Relaxed structures from a DFT study of Mg on Rh's site at the intrinsic stacking fault on (111) in Rh (Fm-3m)

They can include metastable forms and reference structures, such as a clean host or a free molecule. Learned potentials proposed many of the starting structures, and made any amorphous part.

A guest at one site (MgRh131), relaxed in r2SCAN:
132
Lattice="8.0634 -4.6554 0 0 9.3109 0 0 0 24.1441" pbc="T T T"
Rh 4.032 -2.327 -0.002
Rh 6.719 -2.328 -0.002
Rh 5.375 0 -0.002
Rh 4.032 2.328 -0.002
Rh 6.719 2.328 -0.002
Rh 0 4.655 -0.002
Rh 2.687 4.655 -0.002
Rh 5.376 4.655 -0.002
Rh 1.344 6.983 -0.002
Rh 5.375 -3.103 2.191
Rh 1.344 -0.776 2.192
Rh 4.034 -0.777 2.193
Rh 6.719 -0.776 2.191
Rh 0 1.552 2.192
Rh 2.688 1.552 2.192
Rh 5.376 1.553 2.191
Rh 1.344 3.882 2.193
Rh 4.033 3.88 2.191
Rh 6.717 3.878 2.193
Rh 0 6.206 2.191
Rh 2.688 6.206 2.191
Rh 6.721 -3.881 4.382
Rh 2.689 -1.55 4.382
Rh 5.378 -1.553 4.39
Rh 1.344 0.776 4.392
Rh 4.031 0.774 4.382
Rh 6.72 0.776 4.385
Rh 0.002 3.103 4.382
Rh 2.686 3.103 4.382
Rh 5.373 3.102 4.39
Rh 1.344 5.434 4.39
Rh 4.032 5.431 4.385
Rh -0.001 7.761 4.382
Rh 6.709 -2.322 6.568
Rh 0.001 0 6.586
Rh 2.687 0 6.586
Rh 5.373 0.003 6.585
Rh 8.062 -0.004 6.585
Rh 1.344 2.327 6.586
Rh 4.042 2.334 6.568
Rh 6.723 2.328 6.585
Rh 2.689 4.652 6.585
Rh 5.378 4.658 6.585
Rh 1.344 6.971 6.568
Rh 4.028 6.984 6.585
Rh 5.378 -3.102 8.776
Rh 8.059 -3.101 8.769
Rh 4.02 -0.769 8.782
Rh 6.719 -0.779 8.776
Rh 2.692 1.554 8.769
Rh 5.373 1.554 8.776
Rh 1.344 3.867 8.782
Rh 4.032 3.877 8.776
Rh 6.731 3.886 8.782
Rh 0.003 6.208 8.776
Rh 2.685 6.208 8.776
Rh 1.344 8.53 8.769
Rh 5.376 -1.552 10.968
Rh 8.061 -1.538 10.967
Mg 1.344 0.776 10.986
Rh 4.044 0.771 10.967
Rh 6.72 0.776 10.966
Rh 2.69 3.117 10.967
Rh 5.375 3.103 10.968
Rh 8.053 3.095 10.967
Rh 1.344 5.432 10.968
Rh 4.032 5.431 10.966
Rh 6.707 5.427 10.967
Rh 2.698 7.75 10.967
Rh 5.377 -3.105 13.176
Rh 8.049 -3.095 13.18
Rh 4.027 -0.773 13.172
Rh 6.721 -0.777 13.176
Rh 2.702 1.56 13.18
Rh 5.374 1.551 13.176
Rh 1.344 3.874 13.172
Rh 4.03 3.879 13.176
Rh 6.725 3.882 13.172
Rh 0 6.209 13.176
Rh 2.688 6.209 13.176
Rh 1.344 8.518 13.18
Rh 1.344 0.776 15.347
Rh 2.69 -1.552 15.37
Rh 5.376 -1.552 15.365
Rh 4.033 0.774 15.37
Rh 6.72 0.776 15.367
Rh 0.001 3.106 15.37
Rh 2.686 3.106 15.37
Rh 5.376 3.104 15.365
Rh 8.061 3.104 15.37
Rh 1.344 5.431 15.365
Rh 4.032 5.431 15.367
Rh 6.719 5.429 15.37
Rh 4.032 -2.327 17.557
Rh 6.719 -2.327 17.56
Rh 0.002 0.001 17.556
Rh 2.686 0.001 17.556
Rh 5.375 0 17.557
Rh 1.344 2.325 17.556
Rh 4.033 2.328 17.56
Rh 6.72 2.329 17.557
Rh 0.001 4.655 17.557
Rh 2.687 4.655 17.557
Rh 5.376 4.655 17.557
Rh 1.344 6.982 17.56
Rh 5.375 -3.104 19.754
Rh 1.344 -0.776 19.755
Rh 4.032 -0.776 19.754
Rh 6.719 -0.776 19.754
Rh 0 1.552 19.755
Rh 2.688 1.552 19.755
Rh 5.376 1.552 19.754
Rh 1.344 3.879 19.754
Rh 4.032 3.88 19.754
Rh 6.72 3.88 19.754
Rh 0 6.207 19.754
Rh 2.688 6.207 19.754
Rh 6.719 -3.88 21.949
Rh 2.688 -1.552 21.949
Rh 5.375 -1.551 21.948
Rh 1.344 0.776 21.948
Rh 4.032 0.776 21.949
Rh 6.72 0.776 21.948
Rh 0 3.104 21.949
Rh 2.688 3.104 21.949
Rh 5.377 3.104 21.948
Rh 1.344 5.43 21.948
Rh 4.032 5.431 21.948
Rh 0 7.759 21.949
Rh 0.001 0 24.141
Rh 2.687 0 24.141
Rh 1.344 2.327 24.141

A guest at one site (MgRh131), relaxed in r2SCAN:
132
Lattice="8.0634 -4.6554 0 0 9.3109 0 0 0 24.1441" pbc="T T T"
Rh 5.377 -0.001 -0.002
Rh 2.688 4.657 -0.002
Rh 8.062 4.655 -0.002
Rh 5.376 -3.104 2.191
Rh 1.343 -0.776 2.187
Rh 4.033 -0.776 2.187
Rh 6.722 -0.778 2.196
Rh 0 1.551 2.187
Rh 2.688 1.552 2.193
Rh 5.376 1.551 2.187
Rh 1.345 3.881 2.187
Rh 4.031 3.881 2.187
Rh 6.717 3.878 2.196
Rh 0 6.207 2.191
Rh 2.688 6.211 2.196
Rh 6.723 -3.876 4.387
Rh 5.371 -1.55 4.387
Rh 8.056 -1.547 4.371
Rh 1.345 0.777 4.383
Rh 4.03 0.777 4.383
Rh 6.716 0.779 4.387
Rh 2.688 3.102 4.383
Rh 5.383 3.108 4.371
Rh 1.343 5.426 4.387
Rh 4.033 5.426 4.387
Rh 2.688 7.75 4.371
Rh 0.005 7.76 4.387
Rh 6.718 -2.324 6.584
Rh 0.01 0.006 6.592
Rh 2.688 -0.011 6.566
Rh 5.365 0.006 6.592
Rh 8.06 -0.001 6.584
Rh 1.334 2.333 6.566
Rh 4.042 2.333 6.566
Rh 6.721 2.331 6.584
Rh 2.688 4.643 6.592
Rh 5.379 4.655 6.584
Rh 1.346 6.981 6.584
Rh 4.029 6.981 6.584
Rh 5.376 -3.104 8.776
Rh 8.059 -3.103 8.778
Rh 4.033 -0.781 8.778
Rh 6.72 -0.776 8.779
Mg 2.688 1.552 8.778
Rh 5.38 1.553 8.778
Rh 1.341 3.883 8.778
Rh 4.035 3.883 8.778
Rh 6.719 3.879 8.779
Rh 0 6.207 8.776
Rh 2.688 6.207 8.779
Rh 1.342 8.53 8.778
Rh 6.72 -3.88 10.967
Rh 5.376 -1.551 10.967
Rh 2.688 -1.545 10.961
Rh 1.336 0.771 10.98
Rh 4.039 0.771 10.98
Rh 6.719 0.775 10.967
Rh 0.005 3.1 10.961
Rh 2.688 3.112 10.98
Rh 5.37 3.1 10.961
Rh 1.345 5.431 10.967
Rh 4.031 5.431 10.967
Rh 0 7.76 10.967
Rh 5.376 -3.104 13.178
Rh 8.06 -3.101 13.181
Rh 4.031 -0.78 13.181
Rh 6.718 -0.775 13.176
Rh 2.688 1.552 13.163
Rh 5.379 1.554 13.181
Rh 1.34 3.881 13.181
Rh 4.035 3.881 13.181
Rh 6.721 3.88 13.176
Rh 0 6.207 13.178
Rh 2.688 6.206 13.176
Rh 1.344 8.531 13.181
Rh 6.719 -3.879 15.366
Rh 2.688 -1.552 15.37
Rh 5.375 -1.552 15.366
Rh 1.344 0.776 15.365
Rh 4.031 0.776 15.365
Rh 6.72 0.777 15.366
Rh 0 3.104 15.37
Rh 2.688 3.103 15.365
Rh 5.376 3.104 15.37
Rh 1.343 5.431 15.366
Rh 4.032 5.431 15.366
Rh 0.001 7.759 15.366
Rh 4.032 -2.327 17.558
Rh 6.72 -2.328 17.558
Rh 0 0 17.557
Rh 2.688 0.001 17.558
Rh 5.375 0 17.557
Rh 1.345 2.327 17.558
Rh 4.031 2.327 17.558
Rh 6.719 2.327 17.558
Rh 0.001 4.655 17.558
Rh 2.688 4.655 17.557
Rh 5.375 4.655 17.558
Rh 1.344 6.984 17.558
Rh 5.376 -3.104 19.754
Rh 1.344 -0.777 19.754
Rh 4.032 -0.777 19.754
Rh 6.719 -0.776 19.755
Rh -0.001 1.552 19.754
Rh 2.688 1.552 19.754
Rh 5.376 1.552 19.754
Rh 1.343 3.88 19.754
Rh 4.032 3.88 19.754
Rh 6.72 3.88 19.755
Rh 0 6.207 19.754
Rh 2.688 6.207 19.755
Rh 6.72 -3.879 21.949
Rh 2.688 -1.552 21.948
Rh 5.375 -1.551 21.949
Rh 1.344 0.776 21.946
Rh 4.031 0.776 21.946
Rh 6.719 0.776 21.949
Rh 0 3.104 21.948
Rh 2.688 3.103 21.946
Rh 5.375 3.104 21.948
Rh 1.344 5.431 21.949
Rh 4.032 5.431 21.949
Rh 0 7.759 21.949
Rh 4.031 -2.328 24.141
Rh 6.719 -2.327 24.141
Rh 2.688 0 24.141
Rh 1.344 2.327 24.141
Rh 4.031 2.327 24.141
Rh 6.72 2.328 24.141
Rh 0 4.655 24.141
Rh 5.376 4.655 24.141
Rh 1.344 6.983 24.141

A guest at one site (MgRh131), relaxed in r2SCAN:
132
Lattice="8.0634 -4.6554 0 0 9.3109 0 0 0 24.1441" pbc="T T T"
Rh 4.034 -2.329 0.002
Rh 0 0 0
Rh 4.029 2.326 0.002
Rh 0 4.658 0.002
Rh 5.368 -3.099 2.176
Rh 1.343 -0.776 2.189
Rh 4.028 -0.772 2.192
Rh 6.717 -0.781 2.192
Rh 0 1.551 2.189
Rh 2.696 1.556 2.176
Rh 5.381 1.553 2.192
Rh 1.346 3.874 2.192
Rh 4.035 3.884 2.192
Rh 6.72 3.88 2.189
Rh 0 6.198 2.176
Rh 2.682 6.208 2.192
Rh 6.712 -3.875 4.368
Rh 5.373 -1.553 4.386
Rh 2.678 -1.546 4.394
Rh 1.352 0.78 4.368
Rh 4.032 0.779 4.386
Rh 6.722 0.774 4.386
Rh 0 3.092 4.394
Rh 2.691 3.102 4.386
Rh 5.386 3.109 4.394
Rh 1.341 5.43 4.386
Rh 4.032 5.435 4.386
Rh 0 7.75 4.368
Rh 4.031 -2.327 6.584
Rh 6.715 -2.32 6.584
Mg 0 0 6.578
Rh 2.697 0 6.584
Rh 5.376 0 6.584
Rh 1.349 2.336 6.584
Rh 4.032 2.328 6.584
Rh 6.715 2.32 6.584
Rh 0 4.655 6.584
Rh 2.688 4.655 6.584
Rh 5.366 4.656 6.584
Rh 1.348 6.975 6.584
Rh 5.385 -3.109 8.768
Rh 1.347 -0.778 8.794
Rh 4.031 -0.78 8.776
Rh 6.723 -0.774 8.776
Rh 2.679 1.547 8.768
Rh 0 1.556 8.794
Rh 5.372 1.554 8.776
Rh 1.34 3.881 8.776
Rh 4.032 3.876 8.776
Rh 6.716 3.878 8.794
Rh 0 6.218 8.768
Rh 2.691 6.21 8.776
Rh 6.718 -3.879 10.971
Rh 2.694 -1.555 10.985
Rh 5.38 -1.552 10.964
Rh 1.345 0.777 10.971
Rh 4.03 0.773 10.964
Rh 6.718 0.779 10.964
Rh 0 3.111 10.985
Rh 2.684 3.103 10.964
Rh 5.369 3.1 10.985
Rh 1.346 5.435 10.964
Rh 4.034 5.428 10.964
Rh 0 7.757 10.971
Rh 5.373 -3.102 13.179
Rh 1.345 -0.776 13.178
Rh 4.031 -0.775 13.177
Rh 6.719 -0.776 13.177
Rh 0 1.553 13.178
Rh 2.691 1.553 13.179
Rh 5.376 1.552 13.177
Rh 1.344 3.879 13.177
Rh 4.032 3.88 13.177
Rh 6.719 3.879 13.178
Rh 0 6.204 13.179
Rh 2.687 6.207 13.177
Rh 6.719 -3.879 15.365
Rh 2.689 -1.553 15.368
Rh 5.377 -1.552 15.366
Rh 1.344 0.776 15.365
Rh 4.031 0.775 15.366
Rh 6.719 0.777 15.366
Rh 0 3.105 15.368
Rh 2.686 3.104 15.366
Rh 5.374 3.103 15.368
Rh 1.345 5.432 15.366
Rh 4.032 5.43 15.366
Rh 0 7.759 15.365
Rh 4.032 -2.328 17.559
Rh 6.719 -2.328 17.557
Rh 0 0 17.556
Rh 2.687 0 17.557
Rh 5.376 0 17.557
Rh 1.344 2.327 17.557
Rh 4.032 2.328 17.559
Rh 6.72 2.328 17.557
Rh 0 4.655 17.559
Rh 2.688 4.655 17.557
Rh 5.376 4.656 17.557
Rh 1.343 6.983 17.557
Rh 5.376 -3.104 19.754
Rh 1.344 -0.776 19.751
Rh 4.032 -0.776 19.754
Rh 6.72 -0.776 19.754
Rh 0 1.551 19.751
Rh 2.688 1.552 19.754
Rh 5.376 1.552 19.754
Rh 1.344 3.88 19.754
Rh 4.032 3.879 19.754
Rh 6.72 3.88 19.751
Rh 0 6.207 19.754
Rh 2.688 6.207 19.754
Rh 6.72 -3.88 21.947
Rh 2.688 -1.552 21.948
Rh 5.375 -1.551 21.947
Rh 1.343 0.776 21.947
Rh 4.032 0.776 21.947
Rh 6.72 0.775 21.947
Rh 0 3.104 21.948
Rh 2.689 3.104 21.947
Rh 5.375 3.103 21.948
Rh 1.344 5.431 21.947
Rh 4.031 5.432 21.947
Rh 0 7.76 21.947
Rh 6.72 -2.327 24.136
Rh 2.688 -0.001 24.136
Rh 5.376 0 24.14
Rh 1.343 2.328 24.136
Rh 6.719 2.328 24.136
Rh 2.688 4.655 24.14
Rh 5.376 4.654 24.136
Rh 1.345 6.984 24.136

A guest at one site (MgRh131), relaxed in r2SCAN:
132
Lattice="8.0634 -4.6554 0 0 9.3109 0 0 0 24.1441" pbc="T T T"
Rh 0.01 0.006 0.005
Rh 5.365 0.006 0.005
Rh 2.688 4.644 0.005
Rh 5.376 -3.104 2.192
Rh 8.055 -3.104 2.192
Rh 4.036 -0.783 2.192
Rh 6.72 -0.776 2.192
Mg 2.688 1.552 2.193
Rh 5.384 1.552 2.192
Rh 1.34 3.887 2.192
Rh 4.036 3.887 2.192
Rh 6.719 3.879 2.192
Rh 0 6.207 2.192
Rh 2.688 6.208 2.192
Rh 1.34 8.528 2.192
Rh 5.379 -1.551 4.388
Rh 2.688 -1.54 4.379
Rh 1.336 0.771 4.404
Rh 4.039 0.771 4.404
Rh 6.72 0.772 4.388
Rh 0.01 3.098 4.379
Rh 2.688 3.112 4.404
Rh 5.365 3.098 4.379
Rh 8.06 3.105 4.388
Rh 1.347 5.434 4.388
Rh 4.029 5.434 4.388
Rh 6.719 5.427 4.388
Rh 4.034 -2.322 6.584
Rh 6.723 -2.333 6.584
Rh 2.688 0.001 6.587
Rh 5.383 -0.004 6.601
Rh 1.344 2.327 6.587
Rh 4.031 2.327 6.587
Rh 6.716 2.323 6.584
Rh 0.006 4.655 6.584
Rh 2.688 4.664 6.601
Rh 5.37 4.655 6.584
Rh 8.056 4.651 6.601
Rh 1.342 6.989 6.584
Rh 5.376 -3.104 8.778
Rh 1.345 -0.777 8.782
Rh 4.031 -0.777 8.782
Rh 6.718 -0.775 8.773
Rh 0 1.553 8.782
Rh 2.688 1.552 8.774
Rh 5.376 1.553 8.782
Rh 1.343 3.879 8.782
Rh 4.033 3.879 8.782
Rh 6.721 3.88 8.773
Rh 0 6.207 8.778
Rh 2.688 6.205 8.773
Rh 6.719 -3.879 10.967
Rh 2.688 -1.552 10.965
Rh 5.375 -1.552 10.967
Rh 1.344 0.776 10.967
Rh 4.031 0.776 10.967
Rh 6.72 0.776 10.967
Rh 0 3.103 10.965
Rh 2.688 3.103 10.967
Rh 5.375 3.103 10.965
Rh 1.344 5.431 10.967
Rh 4.032 5.431 10.967
Rh 0 7.759 10.967
Rh 5.376 -3.104 13.174
Rh 1.344 -0.776 13.176
Rh 4.032 -0.776 13.176
Rh 6.719 -0.776 13.177
Rh 0 1.552 13.176
Rh 2.688 1.552 13.173
Rh 5.376 1.552 13.176
Rh 1.344 3.88 13.176
Rh 4.032 3.88 13.176
Rh 6.72 3.88 13.177
Rh 0 6.207 13.174
Rh 2.688 6.207 13.177
Rh 6.719 -3.88 15.366
Rh 2.688 -1.552 15.365
Rh 5.376 -1.552 15.366
Rh 1.345 0.776 15.362
Rh 4.031 0.776 15.362
Rh 6.72 0.775 15.366
Rh 0 3.104 15.365
Rh 2.688 3.103 15.362
Rh 5.376 3.104 15.365
Rh 1.344 5.432 15.366
Rh 4.031 5.432 15.366
Rh -0.001 7.759 15.366
Rh 4.032 -2.328 17.555
Rh 6.72 -2.328 17.555
Rh 0 0 17.557
Rh 2.688 0 17.555
Rh 5.375 0 17.557
Rh 1.344 2.328 17.555
Rh 4.032 2.328 17.555
Rh 6.72 2.328 17.555
Rh 0 4.655 17.555
Rh 2.688 4.655 17.557
Rh 5.376 4.655 17.555
Rh 1.344 6.983 17.555
Rh 1.343 -0.776 19.748
Rh 4.033 -0.776 19.748
Rh 0 1.551 19.748
Rh 5.376 1.551 19.748
Rh 1.345 3.88 19.748
Rh 4.031 3.88 19.748
Rh 5.376 -3.104 19.751
Rh 6.721 -0.777 19.757
Rh 2.688 1.552 19.755
Rh 6.718 3.878 19.757
Rh 0 6.207 19.751
Rh 2.688 6.209 19.757
Rh 6.724 -3.875 21.948
Rh 5.37 -1.55 21.948
Rh 8.055 -1.547 21.932
Rh 1.345 0.777 21.946
Rh 4.031 0.777 21.946
Rh 6.716 0.78 21.948
Rh 2.688 3.102 21.946
Rh 5.384 3.108 21.932
Rh 1.342 5.426 21.948
Rh 4.033 5.426 21.948
Rh 2.688 7.75 21.932
Rh 0.006 7.76 21.948
Rh 6.719 -2.324 24.141
Rh 2.688 -0.008 24.126
Rh 8.06 -0.001 24.141
Rh 1.337 2.332 24.126
Rh 4.039 2.332 24.126
Rh 6.72 2.331 24.141
Rh 5.379 4.654 24.141
Rh 1.347 6.981 24.141
Rh 4.029 6.981 24.141

A guest at one site (MgRh131), relaxed in r2SCAN:
132
Lattice="8.0634 -4.6554 0 0 9.3109 0 0 0 24.1441" pbc="T T T"
Rh 4.032 -2.328 -0.002
Rh 6.715 -2.32 -0.002
Mg 0 0 -0.002
Rh 2.697 0 -0.002
Rh 5.376 0 -0.002
Rh 1.348 2.336 -0.002
Rh 4.032 2.328 -0.002
Rh 6.715 2.32 -0.002
Rh 0 4.655 -0.002
Rh 2.688 4.655 -0.002
Rh 5.367 4.655 -0.002
Rh 1.348 6.975 -0.002
Rh 5.386 -3.11 2.185
Rh 1.35 -0.779 2.21
Rh 4.032 -0.78 2.193
Rh 6.723 -0.774 2.193
Rh 2.678 1.546 2.185
Rh 0 1.559 2.21
Rh 5.372 1.554 2.193
Rh 1.341 3.881 2.193
Rh 4.032 3.876 2.193
Rh 6.713 3.876 2.21
Rh 0 6.219 2.185
Rh 2.691 6.209 2.193
Rh 6.72 -3.88 4.39
Rh 2.697 -1.557 4.404
Rh 5.382 -1.553 4.387
Rh 1.343 0.776 4.39
Rh 4.028 0.771 4.387
Rh 6.718 0.782 4.387
Rh 0 3.115 4.404
Rh 2.682 3.102 4.387
Rh 5.366 3.098 4.404
Rh 1.346 5.437 4.387
Rh 4.036 5.427 4.387
Rh 0 7.76 4.39
Rh 4.029 -2.326 6.581
Rh 6.719 -2.328 6.59
Rh 0 0 6.583
Rh 2.688 0.001 6.59
Rh 5.376 0 6.587
Rh 1.345 2.327 6.59
Rh 4.034 2.329 6.581
Rh 6.72 2.327 6.59
Rh 0 4.652 6.581
Rh 2.688 4.655 6.587
Rh 5.376 4.656 6.59
Rh 1.343 6.983 6.59
Rh 5.374 -3.103 8.776
Rh 1.343 -0.776 8.778
Rh 4.032 -0.776 8.778
Rh 6.72 -0.775 8.778
Rh 0 1.551 8.778
Rh 2.69 1.553 8.776
Rh 5.375 1.552 8.778
Rh 1.344 3.88 8.778
Rh 4.031 3.879 8.778
Rh 6.72 3.88 8.778
Rh 0 6.205 8.776
Rh 2.688 6.207 8.778
Rh 6.72 -3.88 10.967
Rh 2.687 -1.552 10.966
Rh 5.375 -1.552 10.965
Rh 1.343 0.776 10.967
Rh 4.032 0.776 10.965
Rh 6.72 0.776 10.965
Rh 0 3.103 10.966
Rh 2.688 3.103 10.965
Rh 5.376 3.104 10.966
Rh 1.344 5.431 10.965
Rh 4.032 5.432 10.965
Rh 0 7.76 10.967
Rh 5.376 -3.104 13.175
Rh 1.343 -0.776 13.174
Rh 4.032 -0.776 13.175
Rh 6.72 -0.776 13.175
Rh 0 1.551 13.174
Rh 2.687 1.552 13.175
Rh 5.375 1.552 13.175
Rh 1.344 3.88 13.175
Rh 4.032 3.879 13.175
Rh 6.72 3.88 13.174
Rh 0 6.208 13.175
Rh 2.688 6.208 13.175
Rh 6.72 -3.88 15.363
Rh 2.69 -1.553 15.365
Rh 5.375 -1.552 15.363
Rh 1.343 0.776 15.363
Rh 4.032 0.776 15.363
Rh 6.72 0.775 15.363
Rh 0 3.106 15.365
Rh 2.688 3.104 15.363
Rh 5.374 3.103 15.365
Rh 1.344 5.431 15.363
Rh 4.031 5.432 15.363
Rh 0 7.76 15.363
Rh 4.034 -2.329 17.56
Rh 6.72 -2.327 17.551
Rh 0 0 17.558
Rh 2.688 -0.001 17.551
Rh 5.376 0 17.554
Rh 1.343 2.328 17.551
Rh 4.029 2.326 17.56
Rh 6.719 2.328 17.551
Rh 0 4.658 17.56
Rh 2.688 4.655 17.554
Rh 5.376 4.654 17.551
Rh 1.345 6.984 17.551
Rh 5.366 -3.098 19.737
Rh 2.697 1.557 19.737
Rh 0 6.196 19.737
Rh 1.343 -0.776 19.75
Rh 4.028 -0.771 19.754
Rh 6.718 -0.782 19.754
Rh 0 1.551 19.75
Rh 5.382 1.553 19.754
Rh 1.346 3.874 19.754
Rh 4.036 3.884 19.754
Rh 6.72 3.88 19.75
Rh 2.682 6.209 19.754
Rh 6.713 -3.876 21.931
Rh 5.372 -1.554 21.948
Rh 1.35 0.779 21.931
Rh 4.032 0.78 21.948
Rh 6.723 0.774 21.948
Rh 2.691 3.102 21.948
Rh 1.341 5.43 21.948
Rh 4.032 5.435 21.948
Rh 0 7.752 21.931
Rh 2.678 -1.546 21.956
Rh 0 3.092 21.956
Rh 5.386 3.11 21.956
